Relaxed structures from a DFT study of EtOH adsorbed on bare α-Al2O3(0001)

They can include metastable forms and reference structures, such as a clean host or a free molecule. Learned potentials proposed many of the starting structures, and made any amorphous part.

A slab (Al56C2H6O85), relaxed in r2SCAN+rVV10 with the first 35 atoms held:
149
Lattice="12.5758 0 0 -6.2879 10.891 0 0 0 28" pbc="T T F"
Al 0.001 0 5
Al 8.085 1.556 5
Al 3.594 3.112 5
Al -0.897 4.668 5
Al 7.187 6.224 5
Al 2.696 7.78 5
Al -1.796 9.335 5
O 11.002 0.59 5.137
O 1.299 1.069 5.137
O 3.871 1.453 5.137
O 6.511 2.146 5.137
O 9.383 2.625 5.137
O -0.621 3.009 5.137
O 2.019 3.702 5.137
O 4.892 4.181 5.137
O 7.464 4.565 5.137
O -2.472 5.258 5.137
O 0.401 5.737 5.137
O 2.972 6.121 5.137
O 5.612 6.814 5.137
O -4.091 7.293 5.137
O -1.519 7.677 5.137
O 1.121 8.369 5.137
O 3.994 8.848 5.137
O 6.565 9.233 5.137
O -3.37 9.925 5.137
O -0.498 10.404 5.137
O 2.074 10.789 5.137
Al 5.391 1.038 6.002
Al 0.899 2.594 6.002
Al 8.984 4.149 6.002
Al 4.492 5.705 6.002
Al 0.001 7.261 6.002
Al -4.49 8.817 6.002
Al 3.594 10.373 6.002
Al 2.695 0.521 6.284
Al 10.782 2.075 6.284
Al 6.288 3.631 6.284
Al 1.797 5.185 6.285
Al -2.694 6.742 6.284
Al 5.391 8.298 6.283
Al 0.899 9.854 6.283
O 4.278 0.06 7.284
O 6.793 0.56 7.285
O 9.592 0.934 7.283
O -0.217 1.617 7.278
O 2.303 2.115 7.278
O 5.103 2.49 7.282
O 7.868 3.174 7.284
O 10.379 3.675 7.277
O 0.612 4.047 7.278
O 3.383 4.734 7.277
O 5.895 5.23 7.282
O 8.694 5.603 7.283
O -1.114 6.284 7.283
O 1.402 6.785 7.282
O 4.204 7.16 7.284
O 6.972 7.841 7.282
O -3.088 8.34 7.284
O -0.287 8.713 7.283
O 2.481 9.397 7.283
O 4.998 9.896 7.282
O -4.777 10.263 7.277
Al 0.008 0.004 8.172
Al 8.085 1.558 8.18
Al 3.589 3.116 8.175
Al -0.897 4.662 8.176
Al 7.186 6.225 8.179
Al 2.694 7.778 8.179
Al -1.795 9.333 8.18
Al 5.388 1.039 8.578
Al 0.899 2.595 8.608
Al 8.983 4.151 8.578
Al 4.491 5.705 8.582
Al 0.001 7.256 8.582
Al -4.49 8.818 8.577
Al 3.597 10.373 8.573
O 8.383 0.102 9.488
O 11.17 0.473 9.478
O 1.116 0.957 9.454
O 3.886 1.657 9.481
O 6.682 2.029 9.483
O 9.199 2.538 9.486
O -0.627 3.227 9.453
O 2.209 3.596 9.457
O 4.71 4.092 9.48
O 7.478 4.771 9.483
O -2.308 5.141 9.488
O 0.215 5.644 9.479
O 2.986 6.327 9.484
O 5.784 6.7 9.48
O 8.3 7.205 9.484
O -1.505 7.884 9.48
O 1.293 8.254 9.479
O 3.81 8.764 9.487
O 6.586 9.435 9.487
O -3.205 9.81 9.49
O -0.684 10.315 9.485
Al 2.683 0.539 10.48
Al 10.803 2.083 10.473
Al 6.281 3.632 10.478
Al 1.789 5.163 10.483
Al -2.689 6.738 10.479
Al 5.393 8.303 10.48
Al 0.898 9.85 10.479
Al 0.01 0.026 10.749
Al 8.091 1.56 10.764
Al 3.574 3.111 10.756
Al -0.88 4.651 10.76
Al 7.185 6.225 10.762
Al 2.692 7.769 10.761
Al -1.798 9.338 10.763
O 6.969 0.447 11.622
O 9.615 1.147 11.629
O -0.378 1.553 11.584
O 2.455 2.011 11.609
O 5.105 2.7 11.621
O 7.682 3.082 11.624
O -2.012 3.558 11.64
O 0.629 4.222 11.607
O 3.192 4.634 11.631
O 6.066 5.117 11.625
O 8.705 5.814 11.624
O -1.295 6.181 11.623
O 1.574 6.662 11.626
O 4.216 7.368 11.625
O 6.784 7.75 11.625
O -2.913 8.225 11.625
O -0.277 8.917 11.624
O 2.292 9.297 11.621
O 5.179 9.797 11.623
O -4.772 10.487 11.643
O -2.202 10.862 11.629
Al 5.391 1.04 11.706
Al 8.985 4.153 11.702
Al 4.489 5.706 11.734
Al 0 7.255 11.74
Al -4.49 8.821 11.687
Al 3.592 10.371 11.671
Al 0.905 2.594 12.054
H 12.207 0.002 13.803
O 0.927 2.377 13.927
H -1.112 2.373 13.951
H 1.648 1.788 14.188
C -0.324 1.996 14.604
C 12.171 0.503 14.772
H 11.231 0.246 15.266
H 0.407 0.129 15.402
H -0.336 2.532 15.553

A slab (Al56C2H6O85), relaxed in r2SCAN+rVV10 with the first 35 atoms held:
149
Lattice="12.5758 0 0 -6.2879 10.891 0 0 0 28" pbc="T T F"
Al 0.001 0 5
Al 8.085 1.556 5
Al 3.594 3.112 5
Al -0.897 4.668 5
Al 7.187 6.224 5
Al 2.696 7.78 5
Al -1.796 9.335 5
O 11.002 0.59 5.137
O 1.299 1.069 5.137
O 3.871 1.453 5.137
O 6.511 2.146 5.137
O 9.383 2.625 5.137
O -0.621 3.009 5.137
O 2.019 3.702 5.137
O 4.892 4.181 5.137
O 7.464 4.565 5.137
O -2.472 5.258 5.137
O 0.401 5.737 5.137
O 2.972 6.121 5.137
O 5.612 6.814 5.137
O -4.091 7.293 5.137
O -1.519 7.677 5.137
O 1.121 8.369 5.137
O 3.994 8.848 5.137
O 6.565 9.233 5.137
O -3.37 9.925 5.137
O -0.498 10.404 5.137
O 2.074 10.789 5.137
Al 5.391 1.038 6.002
Al 0.899 2.594 6.002
Al 8.984 4.149 6.002
Al 4.492 5.705 6.002
Al 0.001 7.261 6.002
Al -4.49 8.817 6.002
Al 3.594 10.373 6.002
Al 2.695 0.519 6.283
Al 10.78 2.077 6.284
Al 6.291 3.631 6.284
Al 1.796 5.187 6.284
Al -2.695 6.74 6.284
Al 5.391 8.298 6.284
Al 0.899 9.854 6.283
O 4.277 0.062 7.285
O 6.793 0.561 7.282
O 9.595 0.928 7.276
O -0.214 1.617 7.283
O 2.302 2.116 7.284
O 5.1 2.49 7.284
O 7.867 3.173 7.279
O 10.386 3.672 7.278
O 0.611 4.046 7.282
O 3.378 4.73 7.283
O 5.888 5.231 7.278
O 8.696 5.603 7.278
O -1.108 6.29 7.277
O 1.404 6.785 7.283
O 4.203 7.158 7.283
O 6.97 7.84 7.284
O -3.089 8.341 7.282
O -0.287 8.716 7.284
O 2.481 9.396 7.282
O 4.997 9.895 7.284
O -4.779 10.268 7.282
Al 0.001 0 8.179
Al 8.092 1.559 8.173
Al 3.592 3.114 8.179
Al -0.902 4.672 8.176
Al 7.188 6.217 8.175
Al 2.695 7.781 8.179
Al -1.796 9.334 8.18
Al 5.393 1.039 8.574
Al 0.895 2.596 8.582
Al 8.986 4.149 8.608
Al 4.492 5.706 8.577
Al 0.001 7.26 8.582
Al -4.491 8.813 8.578
Al 3.595 10.373 8.579
O 8.379 0.099 9.484
O 11.17 0.475 9.487
O 1.113 0.978 9.48
O 3.89 1.659 9.488
O 6.678 2.029 9.48
O 9.199 2.51 9.452
O -0.609 3.215 9.478
O 2.192 3.586 9.479
O 4.709 4.095 9.488
O 7.46 4.783 9.456
O -2.284 5.155 9.457
O 0.218 5.649 9.482
O 2.988 6.326 9.485
O 5.777 6.696 9.489
O 8.3 7.203 9.48
O -1.505 7.884 9.483
O 1.293 8.255 9.481
O 3.809 8.759 9.482
O 6.581 9.437 9.483
O -3.202 9.808 9.482
O -0.682 10.32 9.487
Al 2.692 0.519 10.479
Al 10.765 2.094 10.481
Al 6.315 3.636 10.473
Al 1.788 5.185 10.479
Al -2.699 6.721 10.479
Al 5.394 8.295 10.48
Al 0.904 9.858 10.481
Al -0.004 0.007 10.761
Al 8.096 1.576 10.751
Al 3.597 3.115 10.763
Al -0.921 4.663 10.759
Al 7.204 6.207 10.758
Al 2.694 7.78 10.762
Al -1.798 9.327 10.762
O 6.977 0.458 11.624
O 9.601 1.146 11.639
O -0.406 1.529 11.626
O 2.473 2.006 11.623
O 5.123 2.701 11.626
O 7.711 3.101 11.591
O -2.047 3.565 11.603
O 0.612 4.255 11.621
O 3.19 4.636 11.624
O 6.076 5.112 11.64
O 8.716 5.786 11.609
O -1.301 6.189 11.631
O 1.576 6.671 11.625
O 4.215 7.369 11.624
O 6.79 7.736 11.624
O -2.916 8.22 11.626
O -0.275 8.922 11.625
O 2.294 9.303 11.626
O 5.173 9.781 11.624
O -4.771 10.479 11.622
O -2.2 10.855 11.62
Al 5.391 1.034 11.672
Al 0.895 2.597 11.739
Al 4.494 5.707 11.685
Al -0.001 7.259 11.73
Al -4.493 8.817 11.705
Al 3.595 10.374 11.708
Al 8.987 4.153 12.055
H 6.257 3.419 13.725
O 8.825 4.236 13.932
H 8.429 2.246 14.056
H 8.453 5.084 14.208
C 8.173 3.126 14.645
C 6.686 3.338 14.725
H 6.229 2.491 15.242
H 6.445 4.238 15.3
H 8.652 3.064 15.623

A slab (Al56C2H6O85), relaxed in r2SCAN+rVV10 with the first 35 atoms held:
149
Lattice="12.5758 0 0 -6.2879 10.891 0 0 0 28" pbc="T T F"
Al 0.001 0 5
Al 8.085 1.556 5
Al 3.594 3.112 5
Al -0.897 4.668 5
Al 7.187 6.224 5
Al 2.696 7.78 5
Al -1.796 9.335 5
O 11.002 0.59 5.137
O 1.299 1.069 5.137
O 3.871 1.453 5.137
O 6.511 2.146 5.137
O 9.383 2.625 5.137
O -0.621 3.009 5.137
O 2.019 3.702 5.137
O 4.892 4.181 5.137
O 7.464 4.565 5.137
O -2.472 5.258 5.137
O 0.401 5.737 5.137
O 2.972 6.121 5.137
O 5.612 6.814 5.137
O -4.091 7.293 5.137
O -1.519 7.677 5.137
O 1.121 8.369 5.137
O 3.994 8.848 5.137
O 6.565 9.233 5.137
O -3.37 9.925 5.137
O -0.498 10.404 5.137
O 2.074 10.789 5.137
Al 5.391 1.038 6.002
Al 0.899 2.594 6.002
Al 8.984 4.149 6.002
Al 4.492 5.705 6.002
Al 0.001 7.261 6.002
Al -4.49 8.817 6.002
Al 3.594 10.373 6.002
Al 2.694 0.52 6.284
Al 10.782 2.074 6.284
Al 6.289 3.631 6.283
Al 1.797 5.185 6.284
Al -2.694 6.742 6.283
Al 5.391 8.299 6.285
Al 0.9 9.854 6.283
O 4.278 0.061 7.282
O 6.792 0.562 7.282
O 9.593 0.934 7.283
O -0.216 1.617 7.279
O 2.302 2.115 7.278
O 5.102 2.492 7.283
O 7.868 3.173 7.284
O 10.379 3.674 7.276
O 0.612 4.048 7.278
O 3.383 4.734 7.278
O 5.895 5.229 7.283
O 8.694 5.602 7.281
O -1.113 6.285 7.281
O 1.405 6.786 7.284
O 4.205 7.158 7.284
O 6.971 7.839 7.282
O -3.087 8.338 7.284
O -0.287 8.713 7.285
O 2.479 9.397 7.284
O 4.996 9.896 7.283
O -4.777 10.263 7.277
Al 0.007 0.003 8.178
Al 8.086 1.556 8.179
Al 3.587 3.115 8.173
Al -0.899 4.661 8.17
Al 7.188 6.223 8.179
Al 2.698 7.781 8.18
Al -1.797 9.336 8.179
Al 5.388 1.039 8.576
Al 0.897 2.592 8.608
Al 8.983 4.148 8.579
Al 4.493 5.705 8.577
Al 0.001 7.258 8.575
Al -4.492 8.817 8.582
Al 3.599 10.375 8.583
O 8.377 0.104 9.479
O 11.176 0.478 9.481
O 1.114 0.958 9.457
O 3.886 1.659 9.478
O 6.677 2.029 9.485
O 9.198 2.536 9.486
O -0.628 3.226 9.452
O 2.209 3.597 9.455
O 4.707 4.098 9.49
O 7.478 4.769 9.482
O -2.306 5.144 9.48
O 0.216 5.65 9.478
O 2.99 6.321 9.491
O 5.782 6.698 9.484
O 8.3 7.2 9.481
O -1.502 7.881 9.485
O 1.29 8.25 9.488
O 3.807 8.756 9.48
O 6.58 9.435 9.483
O -3.199 9.809 9.482
O -0.683 10.317 9.483
Al 2.68 0.531 10.475
Al 10.804 2.079 10.483
Al 6.284 3.629 10.481
Al 1.788 5.162 10.475
Al -2.694 6.737 10.478
Al 5.393 8.307 10.479
Al 0.902 9.856 10.479
Al -0.888 4.651 10.745
Al 0.009 0.025 10.763
Al 8.095 1.556 10.761
Al 3.57 3.105 10.753
Al 7.187 6.225 10.762
Al 2.696 7.775 10.765
Al -1.801 9.34 10.762
O 6.972 0.447 11.622
O 9.614 1.144 11.626
O -0.377 1.549 11.614
O 2.448 2.004 11.599
O 5.099 2.698 11.625
O 7.68 3.077 11.625
O -2.014 3.562 11.632
O 0.623 4.223 11.589
O 3.185 4.625 11.646
O 6.069 5.113 11.624
O 8.706 5.809 11.625
O -1.295 6.178 11.621
O 1.576 6.66 11.631
O 4.217 7.366 11.624
O 6.786 7.747 11.625
O -2.915 8.225 11.624
O -0.277 8.923 11.62
O 2.299 9.303 11.624
O 5.176 9.791 11.623
O -4.767 10.479 11.632
O -2.202 10.864 11.625
Al 5.393 1.037 11.693
Al 8.981 4.147 11.714
Al 4.49 5.701 11.685
Al -0.002 7.26 11.689
Al -4.492 8.818 11.734
Al 3.599 10.375 11.745
Al 0.899 2.597 12.058
H -0.867 4.312 13.816
H 2.219 2.48 13.931
O 1.286 2.743 13.913
H 1.576 4.804 13.908
C 1.127 4.059 14.566
C -0.342 4.296 14.773
H -0.482 5.267 15.25
H -0.779 3.528 15.412
H 1.673 3.997 15.508
